Relaxed surfaces of CuRu3P4K2 (P-4m2)

Miller indices refer to the conventional cell with roughly a = 4.0 Å, c = 12.2 Å. A slab's termination, or an adsorbate's site, needn't be the most stable one. Unless it was free, the lattice is the bulk crystal's, which may come from another functional.

A (001) slab (2 Cu, 4 K, 8 P and 6 Ru atoms), relaxed in r2SCAN with the first 6 atoms held:
20
Lattice="5.6162 0 0 0 5.6162 0 0 0 28.3544" pbc="T T F"
P 4.212 1.404 12.088
P 1.404 4.212 12.088
K 1.404 1.404 14.114
K 4.212 4.212 14.114
P 4.212 1.404 16.144
P 1.404 4.212 16.144
K 4.212 1.404 8.126
P 1.404 1.404 9.807
P 4.212 4.212 9.807
Ru 0.001 2.81 10.952
Ru 2.807 2.809 10.954
Ru 0.001 5.615 10.954
Ru 2.807 5.615 10.952
Ru 2.81 0.002 17.346
Cu 5.611 0.005 17.335
Cu 2.813 2.803 17.335
Ru 5.614 2.806 17.346
P 1.404 1.404 18.547
P 4.212 4.212 18.547
K 1.404 4.212 20.201

A (103) slab (4 Cu, 8 K, 16 P and 12 Ru atoms), relaxed in r2SCAN with the first 20 atoms held:
40
Lattice="3.9713 0 0 0 17.4825 0 0 0 25.7322" pbc="T T F"
Ru 1.986 0.622 10.686
Cu 0 9.364 10.686
P 0 7.132 11.322
K 1.986 4.293 11.391
K 0 13.081 11.435
P 1.986 15.916 11.362
P 0 1.458 11.464
P 1.986 10.242 11.504
Ru 1.986 8.01 12.14
Ru 0 16.752 12.14
Cu 0 6.657 13.593
Ru 1.986 15.398 13.593
P 0 4.426 14.228
K 1.986 1.587 14.298
K 0 10.375 14.341
P 1.986 13.21 14.268
P 1.986 7.536 14.411
P 0 16.234 14.37
Ru 1.986 5.304 15.046
Ru 0 14.045 15.046
Ru 1.986 3.344 7.747
Cu 0 12.024 8.23
P 0 4.157 8.394
P 0 9.752 8.416
P 1.986 1.202 8.462
K 1.986 7.001 8.499
K 0 15.746 8.574
P 1.986 12.884 8.72
Ru 0 2.042 9.239
Ru 1.986 10.611 9.24
Cu 0 4.042 16.451
Ru 1.986 12.612 16.486
K 0 7.652 17.225
K 1.986 16.317 17.216
P 1.986 4.928 17.306
P 1.986 10.49 17.315
P 0 13.445 17.269
P 0 1.728 17.479
Ru 1.986 2.698 17.577
Ru 0 11.298 17.968

A (102) slab (4 Cu, 8 K, 16 P and 12 Ru atoms), relaxed in r2SCAN with the first 12 atoms held:
40
Lattice="3.9713 0 0 0 15.0593 0 0 0 28.573" pbc="T T F"
P 1.986 11.89 12.389
P 0 8.803 12.81
Ru 1.986 2.293 13.443
K 1.986 6.031 13.426
Ru 1.986 9.823 13.443
P 0 3.263 14.045
P 1.986 0.276 14.528
Ru 0 1.246 15.13
Cu 0 8.776 15.13
K 0 12.568 15.147
P 1.986 9.795 15.763
P 0 6.709 16.184
P 1.986 4.434 7.711
Ru 0 5.315 8.27
K 0 1.643 8.435
Cu 0 13.037 8.861
P 1.986 13.969 9.194
P 0 10.835 9.451
K 1.986 8.106 9.847
Ru 1.986 4.345 9.975
Ru 1.986 11.826 10.104
P 0 5.341 10.532
P 1.986 2.389 11.163
Ru 0 3.37 11.737
Cu 0 10.855 11.756
K 0 14.667 11.84
Ru 1.986 0.186 16.838
K 1.986 3.94 16.811
Ru 1.986 7.753 16.824
P 0 1.178 17.427
P 1.986 13.265 18.01
Cu 0 6.763 18.438
Ru 0 14.249 18.586
K 0 10.492 18.708
P 1.986 7.791 19.109
Ru 1.986 5.659 19.802
P 0 4.687 19.882
K 1.986 1.816 20.217
Ru 1.986 13.235 20.269
P 0 14.1 20.847

A (104) slab (10 Cu, 20 K, 40 P and 30 Ru atoms), relaxed in r2SCAN with the first 34 atoms held:
100
Lattice="7.9426 0 0 0 20.3969 0 0 0 28.0402" pbc="T T F"
P 0 5.726 11.827
P 3.971 5.726 11.827
P 1.986 8.778 12.451
P 5.957 8.778 12.451
Ru 1.986 6.479 12.762
Ru 5.957 6.479 12.762
K 0 11.598 12.787
K 3.971 11.598 12.787
Ru 1.986 16.678 12.762
Ru 5.957 16.678 12.762
P 1.986 14.415 13.119
P 5.957 14.415 13.119
P 0 17.394 13.651
P 3.971 17.394 13.651
Cu 0 4.933 14.008
Cu 3.971 4.933 14.008
Ru 0 15.131 14.008
Ru 3.971 15.131 14.008
K 1.986 20.211 13.983
K 5.957 20.211 13.983
P 0 2.634 14.319
P 3.971 2.634 14.319
P 1.986 5.686 14.942
P 5.957 5.686 14.942
Ru 1.986 3.386 15.253
Ru 5.957 3.386 15.253
K 0 8.506 15.278
K 3.971 8.506 15.278
Ru 1.986 13.585 15.253
Ru 5.957 13.585 15.253
P 1.986 11.322 15.61
P 5.957 11.322 15.61
P 0 14.301 16.142
P 3.971 14.301 16.142
Ru 1.98 2.603 7.782
Ru 5.963 2.603 7.782
K 3.971 18.192 7.87
P 1.975 0.395 8.176
P 5.968 0.395 8.176
P 3.971 3.305 8.527
P 0 3.308 8.559
K 1.985 6.063 9.03
K 5.957 6.063 9.03
Ru 0 1.087 9.077
Ru 3.971 1.085 9.063
P 0 8.763 9.337
P 3.971 8.758 9.337
Cu 0 11.039 9.469
Cu 3.971 11.034 9.463
P 1.986 11.821 10.069
P 5.956 11.821 10.069
Ru 1.984 19.809 10.241
Ru 5.959 19.809 10.241
Ru 1.986 9.496 10.276
Ru 5.957 9.496 10.276
K 0 14.639 10.366
K 3.971 14.566 10.443
P 1.985 17.515 10.602
P 5.957 17.515 10.602
P 3.971 0.102 11.146
P 0 0.1 11.156
K 1.988 2.925 11.467
K 5.955 2.925 11.467
Cu 0 8.022 11.523
Cu 3.971 8.026 11.524
Ru 0 18.238 11.503
Ru 3.971 18.24 11.506
K 1.977 17.124 16.426
K 5.966 17.124 16.426
Cu 0 1.877 16.508
Cu 3.971 1.92 16.532
Ru 0 12.022 16.522
Ru 3.971 12.025 16.523
P 0 19.985 16.639
P 3.971 20.031 16.677
P 1.971 2.657 17.459
P 5.972 2.657 17.459
K 0 5.462 17.571
Ru 1.984 0.34 17.65
Ru 5.958 0.34 17.65
K 3.971 5.394 17.675
Ru 1.986 10.388 17.718
Ru 5.957 10.388 17.718
P 1.986 8.165 18.228
P 5.956 8.165 18.228
P 0 11.091 18.617
P 3.971 11.094 18.619
Cu 0 19.216 18.768
Cu 3.971 19.26 18.817
K 1.985 13.978 18.948
K 5.958 13.978 18.948
Ru 0 8.866 18.991
Ru 3.971 8.867 18.993
P 3.971 16.811 19.342
P 0 16.822 19.767
Ru 1.996 17.752 19.757
Ru 5.947 17.752 19.757
P 1.968 19.975 19.801
P 5.974 19.975 19.801
K 0 2.08 20.184

A (104) slab (5 Cu, 10 K, 20 P and 15 Ru atoms), relaxed in r2SCAN with the first 17 atoms held:
50
Lattice="3.9713 0 0 0 20.3969 0 0 0 28.0154" pbc="T T F"
P 1.986 3.297 11.873
P 0 6.275 12.405
K 1.986 9.092 12.737
Ru 0 4.013 12.762
Cu 0 14.211 12.762
P 0 11.912 13.073
P 1.986 14.964 13.697
Ru 1.986 2.466 14.008
Ru 1.986 12.665 14.008
K 0 17.784 14.032
P 1.986 0.204 14.364
P 0 3.182 14.897
K 1.986 5.999 15.228
Ru 0 0.92 15.253
Cu 0 11.118 15.253
P 0 8.819 15.564
P 1.986 11.871 16.188
P 0 18 8.146
Cu 0 20.265 8.319
P 1.986 0.631 8.958
Ru 1.986 8.693 8.999
K 0 3.502 9.12
Ru 1.986 18.706 9.095
P 1.986 6.472 9.391
P 0 9.4 9.759
Ru 0 7.184 10.286
K 1.986 12.205 10.251
Cu 0 17.237 10.318
P 0 14.924 10.574
P 1.986 17.981 11.272
Ru 1.986 5.567 11.495
Ru 1.986 15.666 11.48
K 0 0.425 11.635
Ru 1.986 9.581 16.503
K 0 14.675 16.528
Ru 1.986 19.76 16.514
P 1.986 17.489 16.837
P 0 0.094 17.43
K 1.986 2.97 17.58
Cu 0 8.132 17.711
Ru 0 18.178 17.757
P 0 5.678 18.43
Ru 1.986 6.631 18.628
P 1.986 8.874 18.691
Ru 1.986 16.515 18.934
K 0 11.543 18.984
P 1.986 14.291 19.453
P 0 17.215 19.847
K 1.986 19.781 20.038
Ru 0 14.993 20.211
